Relaxed structures: Fm-3m TiN(100) on Cc Cu2GeS3(010)

9 cells of TiN(100) on 2 of Cu2GeS3(010), with [01-3] along [001]; the film is strained by +0.8% and −4.5% in the plane and +0.9% along its normal. The learned potential PET-MAD placed the film on the substrate, for up to three pairs of terminations. DFT then relaxed up to 6 Å on each side of the interface, with the rest of the substrate held and the rest of the film rigid, and the same atoms of each slab alone.

The interface (32 Cu, 16 Ge, 54 N, 48 S and 54 Ti atoms), relaxed in r2SCAN+rVV10:
204
Lattice="2.0957 6.0674 0 -10.7054 6.0674 0 0 0 48" pbc="T T F"
S -8.454 5.29 6.993
S -2.054 5.29 6.993
S 0.081 2.336 7.087
S -4.224 8.403 7.087
Ge -1.783 3.259 7.674
Ge -6.088 9.326 7.674
Cu -10.279 6.306 7.781
Cu -3.878 6.306 7.781
S -3.148 2.242 9.042
Cu -7.535 6.007 8.985
Cu -1.135 6.007 8.985
S -7.453 8.309 9.042
S -5.34 5.287 9.135
S 1.06 5.287 9.135
Cu -9.623 9.053 9.065
Cu -3.222 9.053 9.065
Cu -2.147 3.042 10.944
S -8.504 5.325 10.944
S -2.104 5.325 10.944
Ge -4.224 5.94 10.914
Cu -6.452 9.11 10.944
Ge -8.528 12.007 10.914
S 0.01 2.219 10.96
S -4.294 8.287 10.96
S -3.15 2.277 12.832
S -5.353 5.258 12.811
S 1.048 5.258 12.811
Cu -7.505 6.067 12.84
Cu -1.104 6.067 12.84
S -7.455 8.344 12.832
Ge -9.566 8.985 12.866
Ge -3.166 8.985 12.866
S 0.023 2.263 14.652
Cu -2.119 3.032 14.706
S -8.53 5.297 14.713
S -2.129 5.297 14.713
Cu -10.672 6.066 14.66
Cu -4.272 6.066 14.66
S -4.282 8.33 14.652
Cu -6.424 9.099 14.706
Cu -5.352 3.033 16.525
Cu 1.048 3.033 16.525
S -5.302 5.311 16.533
S 1.099 5.311 16.533
Ge -7.414 5.951 16.499
Ge -1.013 5.951 16.499
S -3.2 2.224 16.554
S -7.505 8.292 16.554
Cu 0 -0.001 18.425
S 0.051 2.277 18.417
S -8.553 5.258 18.396
S -2.153 5.258 18.396
Cu -4.304 6.067 18.425
S -4.254 8.344 18.417
Ge -2.061 2.917 18.451
Ge -6.366 8.985 18.451
S -3.177 2.263 20.237
Cu -7.472 6.066 20.245
Cu -1.071 6.066 20.245
S -7.482 8.33 20.237
Cu -5.32 3.032 20.291
S -5.329 5.297 20.298
S 1.071 5.297 20.298
Cu -9.624 9.099 20.291
S 0 2.224 22.139
Cu -2.152 3.033 22.11
S -8.502 5.311 22.118
S -2.102 5.311 22.118
Ge -4.213 5.951 22.084
S -4.305 8.292 22.139
Cu -6.457 9.101 22.11
Ge -8.518 12.018 22.084
S -3.147 2.344 24.003
S 1.027 5.222 23.959
S -5.321 5.311 24.016
Cu -7.473 6.029 24.009
Cu -1.07 6.142 23.953
S -7.416 8.287 24.006
Ge -9.521 8.943 24.007
Ge -3.178 9.024 24.072
S -0.03 2.197 25.717
S -8.598 5.115 25.723
Cu -2.053 3.253 25.759
S -2.083 5.495 25.852
Cu -4.264 6.184 25.905
Cu -8.591 12.029 25.859
S -4.176 8.478 25.983
Cu -6.507 8.915 26.054
Cu -9.473 9.232 27.295
Cu -4.648 3.484 27.406
S -2.694 2.427 27.744
Ge -7.773 5.488 27.742
S -5.425 5.549 27.739
S 0.991 5.304 27.778
Ge -1.186 6.227 27.783
S -7.734 7.952 27.757
Ti -8.159 8.405 30.107
Ti -1.838 2.38 30.239
N 0.343 2.357 30.207
N -1.805 4.368 30.307
Ti 0.392 4.375 30.256
Ti -10.388 6.416 30.337
Ti -5.99 6.393 30.309
N -3.917 6.406 30.33
N -6.042 8.436 30.313
N -8.199 10.44 30.302
Ti -6.093 10.477 30.31
N -3.954 2.348 30.388
N -6.067 4.368 30.379
Ti -3.96 4.37 30.351
N -8.206 6.426 30.369
Ti -1.841 6.37 30.362
N 0.304 6.426 30.387
Ti -3.944 8.431 30.429
N -1.771 2.358 32.38
Ti 0.358 2.367 32.408
N -3.925 4.377 32.4
Ti -1.779 4.369 32.43
N 0.35 4.381 32.36
N -10.34 6.406 32.367
Ti -8.209 6.427 32.414
N -6.068 6.412 32.393
N -1.803 6.398 32.434
Ti 0.327 6.412 32.423
N -8.219 8.432 32.372
Ti -6.103 8.431 32.446
N -3.951 8.428 32.418
Ti -8.218 10.431 32.407
N -6.098 10.459 32.398
Ti -3.896 2.356 32.461
Ti -6.073 4.394 32.456
Ti -3.931 6.396 32.462
Ti -1.774 2.362 34.525
Ti -3.919 4.382 34.52
Ti 0.352 4.377 34.506
Ti -10.335 6.41 34.495
Ti -6.072 6.409 34.516
Ti -1.794 6.4 34.53
Ti -8.206 8.428 34.536
Ti -3.955 8.429 34.53
Ti -6.1 10.456 34.521
N -3.908 2.358 34.59
N 0.362 2.361 34.56
N -6.057 4.386 34.587
N -1.784 4.38 34.574
N -8.202 6.41 34.572
N -3.935 6.404 34.588
N 0.336 6.403 34.575
N -6.083 8.432 34.578
N -8.228 10.451 34.564
Ti -3.908 2.361 36.701
N -1.773 2.361 36.668
Ti 0.359 2.361 36.701
Ti -6.054 4.384 36.701
N -3.919 4.383 36.668
Ti -1.787 4.384 36.701
N 0.348 4.383 36.668
N -10.332 6.405 36.668
Ti -8.2 6.406 36.701
N -6.065 6.405 36.668
Ti -3.933 6.406 36.701
N -1.798 6.405 36.668
Ti 0.334 6.406 36.701
N -8.211 8.428 36.668
Ti -6.079 8.429 36.701
N -3.944 8.428 36.668
Ti -8.225 10.451 36.701
N -6.09 10.45 36.668
N -3.908 2.359 38.814
Ti -1.776 2.359 38.79
N 0.359 2.359 38.814
N -6.054 4.381 38.814
Ti -3.923 4.382 38.79
N -1.787 4.381 38.814
Ti 0.344 4.382 38.79
Ti -10.336 6.404 38.79
N -8.201 6.404 38.814
Ti -6.069 6.404 38.79
N -3.933 6.404 38.814
Ti -1.802 6.404 38.79
N 0.334 6.404 38.814
Ti -8.215 8.427 38.79
N -6.08 8.426 38.814
Ti -3.948 8.427 38.79
N -8.226 10.449 38.814
Ti -6.094 10.449 38.79
Ti -3.907 2.359 40.813
Ti 0.36 2.359 40.813
Ti -6.053 4.381 40.813
Ti -1.786 4.381 40.813
Ti -8.199 6.404 40.813
Ti -3.932 6.404 40.813
Ti 0.335 6.404 40.813
Ti -6.078 8.426 40.813
Ti -8.225 10.449 40.813
N -1.773 2.36 41.021
N -3.919 4.383 41.021
N 0.348 4.383 41.021
N -10.332 6.405 41.021
N -6.065 6.405 41.021
N -1.798 6.405 41.021
N -8.212 8.428 41.021
N -3.944 8.428 41.021
N -6.091 10.45 41.021

The strained slab of Fm-3m TiN(100) alone (54 N and 54 Ti atoms), relaxed in r2SCAN+rVV10:
108
Lattice="2.0957 6.0674 0 -10.7054 6.0674 0 0 0 24" pbc="T T F"
N -3.885 2.364 6.618
N 0.382 2.364 6.618
N -6.031 4.387 6.618
N -1.764 4.387 6.618
N -8.177 6.409 6.618
N -3.91 6.409 6.618
N 0.357 6.409 6.618
N -6.056 8.432 6.618
N -8.202 10.454 6.618
Ti -1.751 2.364 6.81
Ti -3.897 4.387 6.81
Ti 0.369 4.387 6.811
Ti -10.311 6.409 6.81
Ti -6.044 6.409 6.81
Ti -1.776 6.409 6.811
Ti -8.19 8.432 6.811
Ti -3.923 8.432 6.81
Ti -6.069 10.454 6.811
Ti -3.885 2.365 8.838
N -1.751 2.365 8.794
Ti 0.382 2.365 8.838
Ti -6.031 4.387 8.838
N -3.897 4.387 8.794
Ti -1.764 4.387 8.838
N 0.37 4.387 8.794
N -10.311 6.41 8.794
Ti -8.177 6.41 8.838
N -6.043 6.409 8.794
Ti -3.91 6.41 8.838
N -1.776 6.409 8.794
Ti 0.357 6.41 8.838
N -8.19 8.432 8.794
Ti -6.056 8.432 8.838
N -3.923 8.432 8.794
Ti -8.202 10.455 8.838
N -6.068 10.454 8.794
Ti -1.751 2.365 10.889
Ti -3.897 4.387 10.889
Ti 0.37 4.387 10.889
Ti -10.31 6.41 10.889
Ti -6.043 6.41 10.889
Ti -1.776 6.409 10.889
Ti -8.19 8.432 10.889
Ti -3.922 8.432 10.889
Ti -6.069 10.455 10.889
N -3.884 2.365 10.966
N 0.383 2.365 10.966
N -6.031 4.387 10.966
N -1.764 4.387 10.966
N -8.177 6.41 10.966
N -3.91 6.41 10.966
N 0.357 6.409 10.966
N -6.056 8.432 10.966
N -8.202 10.454 10.966
Ti -3.885 2.365 13.084
N -1.75 2.364 13.051
Ti 0.382 2.365 13.084
Ti -6.031 4.388 13.084
N -3.896 4.387 13.051
Ti -1.764 4.388 13.084
N 0.371 4.387 13.051
N -10.309 6.409 13.051
Ti -8.177 6.41 13.084
N -6.042 6.409 13.051
Ti -3.91 6.41 13.084
N -1.775 6.409 13.051
Ti 0.357 6.41 13.084
N -8.188 8.432 13.051
Ti -6.056 8.433 13.084
N -3.922 8.432 13.051
Ti -8.203 10.455 13.084
N -6.068 10.454 13.051
N -3.885 2.363 15.196
Ti -1.754 2.363 15.173
N 0.382 2.363 15.196
N -6.032 4.385 15.196
Ti -3.9 4.386 15.173
N -1.765 4.385 15.196
Ti 0.367 4.386 15.173
Ti -10.313 6.408 15.173
N -8.178 6.408 15.196
Ti -6.046 6.408 15.173
N -3.911 6.408 15.196
Ti -1.779 6.408 15.173
N 0.356 6.408 15.196
Ti -8.192 8.431 15.173
N -6.057 8.43 15.196
Ti -3.925 8.431 15.173
N -8.203 10.453 15.196
Ti -6.071 10.453 15.173
Ti -3.884 2.363 17.195
Ti 0.383 2.363 17.195
Ti -6.03 4.385 17.195
Ti -1.763 4.385 17.195
Ti -8.177 6.408 17.195
Ti -3.91 6.408 17.195
Ti 0.357 6.408 17.195
Ti -6.056 8.43 17.195
Ti -8.202 10.453 17.195
N -1.75 2.364 17.404
N -3.896 4.387 17.404
N 0.37 4.387 17.404
N -10.31 6.409 17.404
N -6.043 6.409 17.404
N -1.776 6.409 17.404
N -8.189 8.432 17.404
N -3.922 8.432 17.404
N -6.068 10.454 17.404
